Relaxed structures from a DFT study of these cases:
- trimethylindium adsorbed on a full inhibitor layer of aniline (bound by aniline → C6H6N* + ½ H2; 2.6 per nm²) on bare Mo(110)
- the reaction [C6H5N]H* + InMe3 → [C6H5N]InMe2* + CH4 (InMe3 = trimethylindium) at a full inhibitor layer of aniline (bound by aniline → C6H6N* + ½ H2; 2.6 per nm²) on bare Mo(110)
- the reaction InMe3 → InMe2* + Me* (InMe3 = trimethylindium) at a full inhibitor layer of aniline (bound by aniline → C6H6N* + ½ H2; 2.6 per nm²) on bare Mo(110)
- trimethylindium adsorbed on a full inhibitor layer of aniline (bound by aniline → C6H6N* + ½ H2; 2.6 per nm²), less one molecule per cell, on bare Mo(110)
- the reaction InMe3 → InMe2* + Me* (InMe3 = trimethylindium) at a full inhibitor layer of aniline (bound by aniline → C6H6N* + ½ H2; 2.6 per nm²), less one molecule per cell, on bare Mo(110)

They can include metastable forms and reference structures, such as a clean host or a free molecule. Learned potentials proposed many of the starting structures, and made any amorphous part.

A slab (C21H27InMo88N3), relaxed in r2SCAN+rVV10 with the first 44 atoms held:
140
Lattice="12.9631 0 0 -6.1003 11.8623 0 0 0 25" pbc="T T F"
Mo 6.482 0 6
Mo 9.15 0.539 6
Mo 11.819 1.078 6
Mo 1.525 1.618 6
Mo 4.194 2.157 6
Mo 6.863 2.696 6
Mo 9.532 3.235 6
Mo -0.762 3.774 6
Mo 1.906 4.314 6
Mo 4.575 4.853 6
Mo 7.244 5.392 6
Mo -3.05 5.931 6
Mo -0.381 6.47 6
Mo 2.288 7.01 6
Mo 4.957 7.549 6
Mo 7.625 8.088 6
Mo -2.669 8.627 6
Mo 0 9.166 6
Mo 2.669 9.706 6
Mo 5.338 10.245 6
Mo -4.957 10.784 6
Mo -2.288 11.323 6
Mo 0 0 8.223
Mo 2.669 0.539 8.223
Mo 5.338 1.078 8.223
Mo 8.007 1.618 8.223
Mo 10.676 2.157 8.223
Mo 0.381 2.696 8.223
Mo 3.05 3.235 8.223
Mo 5.719 3.774 8.223
Mo 8.388 4.314 8.223
Mo -1.906 4.853 8.223
Mo 0.763 5.392 8.223
Mo 3.431 5.931 8.223
Mo 6.1 6.47 8.223
Mo 8.769 7.01 8.223
Mo -1.525 7.549 8.223
Mo 1.144 8.088 8.223
Mo 3.813 8.627 8.223
Mo 6.482 9.166 8.223
Mo -3.813 9.706 8.223
Mo -1.144 10.245 8.223
Mo 1.525 10.784 8.223
Mo 4.194 11.323 8.223
Mo 11.814 1.058 10.441
Mo 1.541 1.575 10.398
Mo 6.872 2.689 10.427
Mo 9.543 3.231 10.428
Mo -0.776 3.799 10.449
Mo 4.584 4.858 10.418
Mo 4.95 7.542 10.392
Mo 0.008 9.16 10.417
Mo 6.478 0.042 10.454
Mo 9.169 0.539 10.502
Mo 4.197 2.168 10.472
Mo 1.916 4.308 10.463
Mo 7.232 5.419 10.472
Mo -3.061 5.954 10.456
Mo -0.36 6.477 10.494
Mo 2.29 6.997 10.456
Mo 7.603 8.079 10.473
Mo -2.699 8.595 10.5
Mo 2.638 9.727 10.472
Mo 5.317 10.244 10.465
Mo -4.952 10.761 10.451
Mo -2.271 11.329 10.451
Mo 0.496 2.675 12.501
Mo 8.467 4.3 12.543
Mo -1.134 10.239 12.545
Mo 2.638 0.557 12.6
Mo 3.031 3.284 12.57
Mo 5.657 3.784 12.637
Mo -1.853 4.823 12.585
Mo 3.406 5.961 12.61
Mo 6.145 6.43 12.613
Mo -1.582 7.611 12.636
Mo 3.921 8.563 12.623
Mo 6.508 9.124 12.597
Mo -3.855 9.731 12.634
Mo 1.528 10.804 12.613
Mo 5.34 1.096 12.723
Mo 8.012 1.694 12.69
Mo 10.759 2.131 12.714
Mo 1.13 8.125 12.689
Mo 4.141 11.34 12.737
Mo 6.825 11.849 12.651
Mo 0.75 5.493 12.809
Mo 8.801 6.954 12.946
N -0.646 4.62 14.371
N 7.266 5.971 14.423
N 2.669 10.625 14.398
C -0.541 3.201 14.532
C 7.072 4.546 14.539
C 7.867 8.935 14.461
C 0.929 1.197 14.551
C 0.808 2.658 14.629
C 2.589 9.202 14.584
C 8.204 3.663 14.74
C -2.648 7.079 14.713
C 3.828 7.056 14.723
H -1.534 7.235 14.698
H 6.805 9.18 14.714
C 12.771 0.338 14.839
C 11.445 0.935 14.833
C 6.688 1.697 14.83
C 5.553 2.598 14.809
C 5.749 4.023 14.809
C 2.584 6.313 14.829
C 3.847 8.513 14.78
H 1.919 0.817 14.858
C 8.013 2.239 14.913
C 11.27 2.374 14.851
C 1.338 7.071 14.873
C 1.353 8.513 14.867
In -2.061 11.083 14.872
H 8.083 8.004 14.983
H -4.501 9.707 14.979
H 9.113 4.117 15.12
H 4.71 6.58 15.138
H 4.615 2.242 15.222
H 1.57 3.232 15.156
H -0.9 5.115 15.227
H -2.765 6.114 15.216
H 0.499 9.068 15.238
H 2.43 11.166 15.228
H 10.66 0.339 15.294
H 6.539 0.71 15.254
H 5.002 4.66 15.263
H 7.093 6.446 15.312
H 4.619 9.028 15.343
H 10.464 2.811 15.427
H 2.616 5.382 15.388
H 0.5 6.611 15.381
H -2.985 7.868 15.388
H 6.832 11.281 15.39
H 8.752 1.682 15.476
C -2.693 11.541 16.911
H -3.758 11.331 17.029
H 3.583 0.732 17.139
H -2.134 10.932 17.62

A slab (C21H27InMo88N3), relaxed in r2SCAN+rVV10 with the first 44 atoms held:
140
Lattice="12.9631 0 0 -6.1003 11.8623 0 0 0 25" pbc="T T F"
Mo 6.482 0 6
Mo 9.15 0.539 6
Mo 11.819 1.078 6
Mo 1.525 1.618 6
Mo 4.194 2.157 6
Mo 6.863 2.696 6
Mo 9.532 3.235 6
Mo -0.762 3.774 6
Mo 1.906 4.314 6
Mo 4.575 4.853 6
Mo 7.244 5.392 6
Mo -3.05 5.931 6
Mo -0.381 6.47 6
Mo 2.288 7.01 6
Mo 4.957 7.549 6
Mo 7.625 8.088 6
Mo -2.669 8.627 6
Mo 0 9.166 6
Mo 2.669 9.706 6
Mo 5.338 10.245 6
Mo -4.957 10.784 6
Mo -2.288 11.323 6
Mo 0 0 8.223
Mo 2.669 0.539 8.223
Mo 5.338 1.078 8.223
Mo 8.007 1.618 8.223
Mo 10.676 2.157 8.223
Mo 0.381 2.696 8.223
Mo 3.05 3.235 8.223
Mo 5.719 3.774 8.223
Mo 8.388 4.314 8.223
Mo -1.906 4.853 8.223
Mo 0.763 5.392 8.223
Mo 3.431 5.931 8.223
Mo 6.1 6.47 8.223
Mo 8.769 7.01 8.223
Mo -1.525 7.549 8.223
Mo 1.144 8.088 8.223
Mo 3.813 8.627 8.223
Mo 6.482 9.166 8.223
Mo -3.813 9.706 8.223
Mo -1.144 10.245 8.223
Mo 1.525 10.784 8.223
Mo 4.194 11.323 8.223
Mo 11.814 1.059 10.442
Mo 1.541 1.575 10.397
Mo 6.873 2.689 10.428
Mo 9.544 3.231 10.428
Mo -0.775 3.799 10.449
Mo 4.584 4.858 10.418
Mo 4.951 7.542 10.393
Mo 0.009 9.16 10.416
Mo -2.271 11.329 10.449
Mo 6.478 0.044 10.454
Mo 9.168 0.539 10.504
Mo 4.196 2.168 10.475
Mo 1.915 4.307 10.463
Mo 7.231 5.42 10.471
Mo -3.06 5.954 10.456
Mo -0.36 6.478 10.493
Mo 2.29 6.997 10.455
Mo 7.604 8.079 10.473
Mo -2.699 8.595 10.5
Mo 2.638 9.727 10.472
Mo 5.316 10.243 10.465
Mo -4.952 10.761 10.452
Mo 0.495 2.675 12.502
Mo 8.467 4.302 12.54
Mo -1.133 10.238 12.54
Mo 2.636 0.556 12.605
Mo 3.031 3.285 12.57
Mo 5.656 3.785 12.637
Mo -1.852 4.823 12.584
Mo 3.406 5.96 12.609
Mo 6.148 6.431 12.612
Mo -1.581 7.611 12.634
Mo 3.922 8.561 12.625
Mo 6.508 9.125 12.6
Mo -3.857 9.732 12.636
Mo 1.526 10.805 12.614
Mo 6.823 11.85 12.65
Mo 5.336 1.093 12.723
Mo 8.011 1.694 12.694
Mo 10.76 2.132 12.713
Mo 1.129 8.125 12.688
Mo 4.14 11.34 12.737
Mo 0.752 5.495 12.811
Mo 8.803 6.951 12.943
N -0.648 4.623 14.371
N 7.27 5.973 14.424
N 2.669 10.625 14.398
C 0.931 1.202 14.539
C -0.541 3.204 14.534
C 7.073 4.549 14.535
C 7.861 8.941 14.47
C 0.808 2.662 14.628
C 2.589 9.203 14.584
C 8.204 3.662 14.735
C -2.648 7.083 14.712
C 3.824 7.055 14.717
H -1.535 7.242 14.7
H 6.798 9.185 14.718
C 12.775 0.34 14.837
H 1.926 0.823 14.837
C 11.45 0.936 14.841
C 6.684 1.699 14.836
C 5.55 2.602 14.81
C 5.749 4.027 14.809
C 2.578 6.314 14.828
C 3.846 8.513 14.78
C 8.01 2.238 14.917
C 11.273 2.373 14.854
C 1.334 7.074 14.874
C 1.351 8.516 14.867
In -2.061 11.08 14.868
H 8.076 8.01 14.993
H -4.511 9.715 14.99
H 9.113 4.115 15.118
H 4.705 6.578 15.133
H 4.612 2.25 15.227
H 1.571 3.234 15.158
H -0.907 5.117 15.226
H -2.766 6.12 15.216
H 0.498 9.072 15.238
H 2.429 11.167 15.228
H 10.667 0.339 15.303
H 6.533 0.715 15.269
H 5.006 4.666 15.267
H 7.092 6.446 15.312
H 4.617 9.023 15.348
H 10.462 2.811 15.423
H 2.61 5.385 15.39
H 0.496 6.616 15.383
H -2.99 7.873 15.383
H 6.842 11.284 15.389
H 8.748 1.684 15.485
C -2.629 11.476 16.937
H -3.671 11.794 17.001
H 4.105 0.398 17.354
H -2.501 10.571 17.532
